Relaxed structures: Pm-3m ZrRh3(110) on Pnma SrZrO3(010)

3 cells of ZrRh3(110) on 2 of SrZrO3(010), with [1-10] along [001]; the film is strained by +4.2% and −1.0% in the plane and −0.5% along its normal. The learned potential PET-MAD placed the film on the substrate, for up to three pairs of terminations. DFT then relaxed up to 6 Å on each side of the interface, with the rest of the substrate held and the rest of the film rigid, and the same atoms of each slab alone.

The interface (60 O, 45 Rh, 20 Sr and 35 Zr atoms), relaxed in r2SCAN+rVV10:
160
Lattice="5.782 0 0 0 11.6516 0 0 0 46.08" pbc="T T F"
O 3.272 2.736 6.617
O 5.402 5.648 6.616
O 3.272 8.562 6.617
O 5.402 11.474 6.616
Sr 3.007 0.238 6.761
Sr 5.671 3.154 6.765
Sr 3.007 6.064 6.761
Sr 5.671 8.98 6.765
O 1.163 1.737 8.363
O 1.73 4.651 8.362
O 1.163 7.563 8.363
O 1.73 10.476 8.362
Zr 0.014 0.02 8.617
Zr 2.879 2.931 8.617
Zr 0.014 5.846 8.617
Zr 2.879 8.757 8.617
O 4.058 1.171 8.918
O 4.616 4.085 8.919
O 4.058 6.997 8.918
O 4.616 9.91 8.919
O 0.414 0.118 10.713
Sr 5.761 2.729 10.728
O 2.478 3.032 10.714
Sr 2.914 5.641 10.727
O 0.414 5.944 10.713
Sr 5.761 8.555 10.728
O 2.478 8.858 10.714
Sr 2.914 11.466 10.727
O 4.118 1.238 12.439
O 4.555 4.151 12.439
O 4.118 7.064 12.439
O 4.555 9.977 12.439
Zr 0 0 12.752
Zr 2.891 2.913 12.752
Zr 0 5.826 12.752
Zr 2.891 8.739 12.752
O 1.227 1.675 13.065
O 1.664 4.588 13.065
O 1.227 7.5 13.065
O 1.664 10.413 13.065
Sr 2.855 0.178 14.803
O 3.312 2.806 14.803
Sr 0.036 3.091 14.803
O 5.361 5.718 14.803
Sr 2.855 6.004 14.803
O 3.312 8.631 14.803
Sr 0.036 8.917 14.803
O 5.361 11.544 14.803
O 1.227 1.675 16.54
O 1.664 4.588 16.54
O 1.227 7.5 16.54
O 1.664 10.413 16.54
Zr 0 0 16.853
Zr 2.891 2.913 16.853
Zr 0 5.826 16.853
Zr 2.891 8.739 16.853
O 4.118 1.238 17.166
O 4.555 4.151 17.166
O 4.118 7.064 17.166
O 4.555 9.977 17.166
O 0.42 0.107 18.904
Sr 5.746 2.735 18.904
O 2.47 3.02 18.904
Sr 2.927 5.648 18.904
O 0.42 5.933 18.904
Sr 5.746 8.561 18.904
O 2.47 8.846 18.904
Sr 2.927 11.474 18.904
O 4.149 1.254 20.636
O 4.538 4.161 20.592
O 4.117 7.074 20.648
O 4.552 9.989 20.656
Zr 2.895 2.904 20.94
Zr 0.001 5.806 20.942
Zr 2.88 8.742 20.958
Zr 0.012 11.65 20.958
O 1.25 1.661 21.238
O 1.657 4.578 21.213
O 1.229 7.494 21.263
O 1.66 10.412 21.277
Sr 2.879 6.004 22.892
O 3.351 2.845 22.989
Sr 0.013 2.94 22.969
O 5.277 5.642 22.966
O 3.328 8.693 23.019
Sr 0 8.961 22.998
O 5.383 11.619 23.045
Sr 2.914 0.089 23.082
O 1.494 4.446 24.344
O 1.306 7.374 24.398
O 1.467 1.512 24.597
O 1.511 10.253 24.635
Zr 0.119 5.824 24.915
Zr 2.816 3.076 24.96
Zr 2.777 8.642 25.03
Zr 0.133 0.073 25.082
O 4.419 1.581 25.307
O 4.134 7.028 25.294
O 4.403 10.095 25.335
O 4.333 4.384 25.606
Zr 3.997 6 27.216
Rh 1.572 2.23 27.327
Zr 4.517 2.235 27.319
Rh 1.491 9.965 27.31
Rh 1.232 6.062 27.385
Zr 4.38 9.989 27.41
Rh 0.019 0.281 28.483
Rh 2.856 8.014 28.519
Rh 2.907 0.283 28.582
Rh 2.831 4.105 28.625
Rh 0.005 4.161 28.63
Rh 5.748 7.996 28.58
Zr 1.423 2.169 30.03
Rh 4.33 2.195 30.006
Rh 4.317 6.082 29.958
Zr 1.438 9.966 29.958
Rh 4.328 9.964 30.036
Zr 1.458 6.104 30.069
Rh 5.774 0.248 31.357
Rh 2.884 0.251 31.359
Rh 2.878 4.14 31.363
Rh 5.772 4.138 31.359
Rh 2.881 8.026 31.355
Rh 5.77 8.026 31.353
Rh 1.436 2.196 32.733
Zr 4.327 2.196 32.733
Rh 1.436 6.08 32.733
Zr 4.327 6.08 32.733
Rh 1.436 9.964 32.733
Zr 4.327 9.964 32.733
Rh 2.88 0.255 34.112
Rh 5.772 0.254 34.113
Rh 2.88 4.139 34.112
Rh 5.772 4.138 34.113
Rh 2.88 8.023 34.112
Rh 5.772 8.022 34.113
Zr 1.436 2.198 35.483
Rh 4.327 2.196 35.478
Zr 1.436 6.082 35.483
Rh 4.327 6.08 35.478
Zr 1.436 9.965 35.483
Rh 4.327 9.964 35.478
Rh 2.905 0.255 36.847
Rh 5.753 0.256 36.848
Rh 2.905 4.139 36.847
Rh 5.753 4.139 36.848
Rh 2.905 8.023 36.847
Rh 5.753 8.023 36.848
Rh 1.438 2.195 38.215
Rh 1.438 6.079 38.215
Rh 1.438 9.963 38.215
Zr 4.329 2.197 38.278
Zr 4.329 6.081 38.278
Zr 4.329 9.965 38.278
Rh 0.042 0.251 39.469
Rh 2.839 0.254 39.469
Rh 0.042 4.135 39.469
Rh 2.839 4.138 39.469
Rh 0.042 8.019 39.469
Rh 2.839 8.021 39.469

The strained slab of Pm-3m ZrRh3(110) alone (45 Rh and 15 Zr atoms), relaxed in r2SCAN+rVV10:
60
Lattice="5.782 0 0 0 11.6516 0 0 0 25.6" pbc="T T F"
Rh 1.449 2.191 6.741
Rh 1.449 6.075 6.741
Rh 1.449 9.959 6.741
Zr 4.341 2.191 6.804
Zr 4.341 6.075 6.804
Zr 4.341 9.959 6.804
Rh 0.006 0.249 7.939
Rh 2.893 0.249 7.939
Rh 0.006 4.133 7.939
Rh 2.893 4.133 7.939
Rh 0.006 8.017 7.939
Rh 2.893 8.017 7.939
Zr 1.449 2.191 9.393
Rh 4.34 2.191 9.356
Zr 1.449 6.075 9.393
Rh 4.34 6.075 9.356
Zr 1.449 9.959 9.393
Rh 4.34 9.959 9.356
Rh 0 0.249 10.754
Rh 2.898 0.249 10.754
Rh 0 4.133 10.754
Rh 2.898 4.133 10.754
Rh 0 8.017 10.754
Rh 2.898 8.017 10.754
Rh 1.449 2.191 12.124
Zr 4.34 2.191 12.124
Rh 1.449 6.075 12.124
Zr 4.34 6.075 12.124
Rh 1.449 9.959 12.124
Zr 4.34 9.959 12.124
Rh 0.004 0.249 13.505
Rh 2.894 0.25 13.504
Rh 0.004 4.133 13.505
Rh 2.894 4.134 13.504
Rh 0.004 8.017 13.505
Rh 2.894 8.018 13.504
Zr 1.449 2.193 14.874
Rh 4.341 2.191 14.87
Zr 1.449 6.077 14.874
Rh 4.341 6.075 14.87
Zr 1.449 9.96 14.874
Rh 4.341 9.959 14.87
Rh 2.918 0.25 16.239
Rh 5.766 0.251 16.239
Rh 2.918 4.134 16.239
Rh 5.766 4.134 16.239
Rh 2.918 8.018 16.239
Rh 5.766 8.018 16.239
Rh 1.451 2.19 17.607
Rh 1.451 6.074 17.607
Rh 1.451 9.958 17.607
Zr 4.342 2.192 17.669
Zr 4.342 6.076 17.669
Zr 4.342 9.96 17.669
Rh 0.055 0.246 18.86
Rh 2.853 0.249 18.86
Rh 0.055 4.13 18.86
Rh 2.853 4.133 18.86
Rh 0.055 8.014 18.86
Rh 2.853 8.016 18.86

The interface (60 O, 45 Rh, 20 Sr and 35 Zr atoms), relaxed in r2SCAN+rVV10:
160
Lattice="5.782 0 0 0 11.6516 0 0 0 46.08" pbc="T T F"
O 3.272 2.736 6.743
O 5.402 5.648 6.742
O 3.272 8.562 6.743
O 5.402 11.474 6.742
Sr 3.007 0.238 6.887
Sr 5.671 3.154 6.891
Sr 3.007 6.064 6.887
Sr 5.671 8.98 6.891
O 1.163 1.737 8.489
O 1.73 4.651 8.488
O 1.163 7.563 8.489
O 1.73 10.476 8.488
Zr 0.014 0.02 8.743
Zr 2.879 2.931 8.743
Zr 0.014 5.846 8.743
Zr 2.879 8.757 8.743
O 4.058 1.171 9.044
O 4.616 4.085 9.045
O 4.058 6.997 9.044
O 4.616 9.91 9.045
O 0.414 0.118 10.839
O 2.478 3.032 10.84
O 0.414 5.944 10.839
O 2.478 8.858 10.84
Sr 5.761 2.729 10.854
Sr 2.914 5.641 10.853
Sr 5.761 8.555 10.854
Sr 2.914 11.466 10.853
O 4.118 1.238 12.565
O 4.555 4.151 12.565
O 4.118 7.064 12.565
O 4.555 9.977 12.565
Zr 0 0 12.878
Zr 2.891 2.913 12.878
Zr 0 5.826 12.878
Zr 2.891 8.739 12.878
O 1.227 1.675 13.191
O 1.664 4.588 13.191
O 1.227 7.5 13.191
O 1.664 10.413 13.191
Sr 2.855 0.178 14.928
O 3.312 2.806 14.928
Sr 0.036 3.091 14.928
O 5.361 5.718 14.928
Sr 2.855 6.004 14.928
O 3.312 8.631 14.928
Sr 0.036 8.917 14.928
O 5.361 11.544 14.928
O 1.227 1.675 16.666
O 1.664 4.588 16.666
O 1.227 7.5 16.666
O 1.664 10.413 16.666
Zr 0 0 16.979
Zr 2.891 2.913 16.979
Zr 0 5.826 16.979
Zr 2.891 8.739 16.979
O 4.118 1.238 17.292
O 4.555 4.151 17.292
O 4.118 7.064 17.292
O 4.555 9.977 17.292
O 0.42 0.107 19.03
Sr 5.746 2.735 19.03
O 2.47 3.02 19.03
Sr 2.927 5.648 19.03
O 0.42 5.933 19.03
Sr 5.746 8.561 19.03
O 2.47 8.846 19.03
Sr 2.927 11.474 19.03
O 4.524 4.164 20.676
O 4.126 1.262 20.841
O 4.108 7.061 20.81
O 4.561 9.992 20.794
Zr 5.776 5.787 21.044
Zr 0.021 0.018 21.081
Zr 2.883 2.926 21.084
Zr 2.866 8.739 21.076
O 1.675 4.619 21.281
O 1.227 1.711 21.392
O 1.193 7.505 21.373
O 1.681 10.438 21.393
Sr 2.844 5.953 23.019
O 5.338 5.437 23.086
O 3.267 8.674 23.107
Sr 5.775 9.017 23.071
O 5.501 11.638 23.144
Sr 0.009 2.892 23.234
O 3.229 3.085 23.188
Sr 2.893 0.086 23.301
O 1.213 7.438 24.512
O 1.41 1.605 24.976
O 1.68 4.668 24.997
Zr 5.779 5.92 24.991
O 1.482 10.232 24.955
O 4.262 1.435 25.1
Zr 2.841 8.6 25.126
O 4.365 10.066 25.134
Zr 2.95 3.097 25.248
O 3.976 6.881 25.182
Zr 5.756 11.65 25.239
O 4.734 4.15 25.857
Rh 1.398 1.687 27.131
Rh 1.379 9.821 27.138
Rh 4.209 1.591 27.188
Rh 1.53 5.737 27.174
Rh 4.099 5.851 27.167
Rh 4.276 9.812 27.194
Zr 5.601 3.729 28.058
Rh 2.795 3.753 28.421
Rh 2.817 7.76 28.383
Zr 5.704 7.796 28.396
Rh 2.796 11.57 28.556
Zr 5.715 11.569 28.646
Rh 1.325 1.936 29.798
Rh 4.276 1.925 29.823
Rh 1.309 5.725 29.758
Rh 4.297 5.731 29.769
Rh 1.347 9.62 29.841
Rh 4.243 9.611 29.858
Rh 5.692 3.837 31.132
Zr 2.804 3.843 31.187
Zr 2.782 7.658 31.164
Rh 5.674 7.673 31.16
Zr 2.788 11.598 31.207
Rh 5.678 11.597 31.255
Rh 1.353 1.875 32.565
Rh 4.244 1.874 32.566
Rh 1.353 5.759 32.565
Rh 4.244 5.758 32.566
Rh 1.353 9.643 32.565
Rh 4.244 9.642 32.566
Rh 2.799 3.816 33.945
Zr 5.69 3.816 33.945
Rh 2.799 7.7 33.945
Zr 5.69 7.7 33.945
Rh 2.799 11.584 33.945
Zr 5.69 11.584 33.945
Rh 1.354 1.874 35.316
Rh 4.245 1.873 35.316
Rh 1.354 5.758 35.316
Rh 4.245 5.757 35.316
Rh 1.354 9.642 35.316
Rh 4.245 9.641 35.316
Zr 2.798 3.816 36.688
Rh 5.692 3.815 36.692
Zr 2.798 7.7 36.688
Rh 5.692 7.698 36.692
Zr 2.798 11.584 36.688
Rh 5.692 11.582 36.692
Rh 1.344 1.871 38.122
Rh 4.256 1.873 38.121
Rh 1.344 5.755 38.122
Rh 4.256 5.757 38.121
Rh 1.344 9.639 38.122
Rh 4.256 9.641 38.121
Zr 5.692 3.816 39.242
Zr 5.692 7.7 39.242
Zr 5.692 11.584 39.242
Rh 2.802 3.813 39.328
Rh 2.802 7.697 39.328
Rh 2.802 11.581 39.328

The strained slab of Pm-3m ZrRh3(110) alone (45 Rh and 15 Zr atoms), relaxed in r2SCAN+rVV10:
60
Lattice="5.782 0 0 0 11.6516 0 0 0 25.6" pbc="T T F"
Rh 1.319 1.932 6.741
Rh 4.165 1.933 6.741
Rh 1.319 5.816 6.741
Rh 4.166 5.816 6.741
Rh 1.319 9.7 6.741
Rh 4.166 9.7 6.741
Zr 5.631 3.874 7.945
Zr 5.631 7.758 7.945
Zr 5.632 11.643 7.945
Rh 2.741 3.875 7.988
Rh 2.741 7.758 7.987
Rh 2.741 11.642 7.988
Rh 1.277 1.932 9.361
Rh 4.205 1.932 9.361
Rh 1.277 5.816 9.361
Rh 4.206 5.816 9.361
Rh 1.277 9.7 9.361
Rh 4.206 9.7 9.361
Zr 2.741 3.875 10.73
Rh 5.633 3.875 10.719
Zr 2.741 7.758 10.73
Rh 5.633 7.758 10.719
Zr 2.741 11.642 10.73
Rh 5.633 11.642 10.719
Rh 1.295 1.933 12.097
Rh 4.187 1.932 12.098
Rh 1.295 5.817 12.097
Rh 4.187 5.816 12.098
Rh 1.295 9.701 12.097
Rh 4.187 9.7 12.098
Rh 2.742 3.874 13.477
Zr 5.633 3.874 13.477
Rh 2.742 7.758 13.477
Zr 5.633 7.758 13.477
Rh 2.742 11.642 13.477
Zr 5.633 11.642 13.477
Rh 1.296 1.932 14.848
Rh 4.188 1.931 14.848
Rh 1.296 5.816 14.848
Rh 4.188 5.815 14.848
Rh 1.296 9.7 14.848
Rh 4.188 9.699 14.848
Zr 2.74 3.874 16.22
Rh 5.634 3.873 16.224
Zr 2.74 7.758 16.22
Rh 5.634 7.757 16.224
Zr 2.74 11.642 16.22
Rh 5.634 11.64 16.224
Rh 1.286 1.929 17.654
Rh 4.199 1.931 17.653
Rh 1.286 5.813 17.654
Rh 4.199 5.815 17.653
Rh 1.286 9.697 17.654
Rh 4.199 9.699 17.653
Zr 5.635 3.874 18.773
Zr 5.635 7.758 18.773
Zr 5.635 11.642 18.773
Rh 2.745 3.872 18.859
Rh 2.745 7.755 18.859
Rh 2.745 11.639 18.859

The interface (60 O, 45 Rh, 20 Sr and 35 Zr atoms), relaxed in r2SCAN+rVV10:
160
Lattice="5.782 0 0 0 11.6516 0 0 0 46.08" pbc="T T F"
O 4.189 1.306 6.571
O 4.484 4.22 6.565
O 4.189 7.132 6.571
O 4.484 10.046 6.565
Zr 5.714 0.023 6.843
Zr 2.957 2.938 6.843
Zr 5.714 5.849 6.843
Zr 2.957 8.763 6.843
O 1.35 1.535 7.066
O 1.542 4.449 7.068
O 1.35 7.361 7.066
O 1.542 10.275 7.068
Sr 2.829 0.134 8.687
Sr 0.061 3.045 8.685
Sr 2.829 5.96 8.687
Sr 0.061 8.871 8.685
O 3.302 2.832 8.797
O 5.373 5.742 8.797
O 3.302 8.658 8.797
O 5.373 11.568 8.797
O 1.225 1.672 10.523
O 1.665 4.585 10.525
O 1.225 7.497 10.523
O 1.665 10.411 10.525
Zr 2.884 2.901 10.855
Zr 0.005 5.813 10.855
Zr 2.884 8.727 10.855
Zr 0.005 11.639 10.855
O 4.118 1.238 11.154
O 4.555 4.151 11.154
O 4.118 7.064 11.154
O 4.555 9.977 11.154
O 0.42 0.107 12.892
Sr 5.746 2.735 12.892
O 2.47 3.02 12.892
Sr 2.927 5.648 12.892
O 0.42 5.933 12.892
Sr 5.746 8.561 12.892
O 2.47 8.846 12.892
Sr 2.927 11.474 12.892
O 4.118 1.238 14.63
O 4.555 4.151 14.63
O 4.118 7.064 14.63
O 4.555 9.977 14.63
Zr 0 0 14.942
Zr 2.891 2.913 14.942
Zr 0 5.826 14.942
Zr 2.891 8.739 14.942
O 1.227 1.675 15.255
O 1.664 4.588 15.255
O 1.227 7.5 15.255
O 1.664 10.413 15.255
Sr 2.855 0.178 16.993
O 3.312 2.806 16.993
Sr 0.036 3.091 16.993
O 5.361 5.718 16.993
Sr 2.855 6.004 16.993
O 3.312 8.631 16.993
Sr 0.036 8.917 16.993
O 5.361 11.544 16.993
O 1.227 1.675 18.731
O 1.664 4.588 18.731
O 1.227 7.5 18.731
O 1.664 10.413 18.731
Zr 0 0 19.044
Zr 2.891 2.913 19.044
Zr 0 5.826 19.044
Zr 2.891 8.739 19.044
O 4.118 1.238 19.357
O 4.555 4.151 19.357
O 4.118 7.064 19.357
O 4.555 9.977 19.357
Sr 5.775 2.759 21.047
O 0.416 0.118 21.08
O 2.487 3.011 21.078
Sr 2.915 5.653 21.079
O 0.386 5.96 21.093
Sr 5.739 8.528 21.118
O 2.489 8.807 21.104
Sr 2.928 11.48 21.092
O 4.63 4.096 22.786
O 4.139 1.272 22.911
O 4.097 7.021 22.935
O 4.498 10.024 22.922
Zr 0.032 0.035 23.106
Zr 2.899 2.991 23.157
Zr 0.018 5.769 23.202
Zr 2.851 8.677 23.174
O 1.792 4.718 23.258
O 1.286 1.67 23.376
O 1.627 10.389 23.37
O 1.144 7.539 23.464
Sr 2.986 0.079 24.898
Sr 5.732 9.086 25.031
Sr 5.703 2.811 25.111
Sr 2.927 5.949 25.133
O 5.503 0.041 25.18
O 3.142 3.104 25.2
O 5.514 5.404 25.202
O 3.192 8.653 25.215
Rh 2.91 3.812 27.205
Rh 5.703 4.805 27.224
Rh 5.683 0.304 27.269
Rh 2.926 8.292 27.267
Rh 0.052 7.981 27.53
Rh 2.688 0.443 27.568
Rh 1.281 2.38 28.615
Rh 1.544 6.176 28.638
Rh 1.375 10.059 28.642
Zr 4.378 2.341 28.667
Zr 4.185 6.192 28.696
Zr 4.302 10.094 28.666
Rh 5.738 0.374 30.025
Rh 2.844 4.24 30.013
Rh 5.742 4.289 30.01
Rh 2.846 8.171 30.036
Rh 2.87 0.381 30.103
Rh 5.715 8.159 30.094
Zr 1.381 2.329 31.401
Rh 4.299 2.331 31.404
Zr 1.422 6.206 31.407
Rh 4.29 6.205 31.413
Zr 1.397 10.096 31.417
Rh 4.292 10.099 31.413
Rh 2.849 0.385 32.785
Rh 5.739 0.386 32.784
Rh 2.849 4.269 32.785
Rh 5.739 4.27 32.784
Rh 2.849 8.153 32.785
Rh 5.739 8.153 32.784
Rh 1.403 2.327 34.164
Zr 4.294 2.327 34.164
Rh 1.403 6.211 34.164
Zr 4.294 6.211 34.164
Rh 1.403 10.095 34.164
Zr 4.294 10.095 34.164
Rh 2.849 0.384 35.536
Rh 5.74 0.385 35.535
Rh 2.849 4.268 35.536
Rh 5.74 4.269 35.535
Rh 2.849 8.152 35.536
Rh 5.74 8.153 35.535
Zr 1.402 2.327 36.907
Rh 4.296 2.325 36.911
Zr 1.402 6.211 36.907
Rh 4.296 6.209 36.911
Zr 1.402 10.095 36.907
Rh 4.296 10.093 36.911
Rh 2.86 0.384 38.34
Rh 5.73 0.382 38.341
Rh 2.86 4.268 38.34
Rh 5.73 4.266 38.341
Rh 5.73 8.15 38.341
Rh 2.86 8.152 38.34
Rh 1.406 2.324 39.547
Zr 4.297 2.327 39.461
Rh 1.406 6.208 39.547
Zr 4.297 6.21 39.461
Rh 1.406 10.092 39.547
Zr 4.297 10.094 39.461
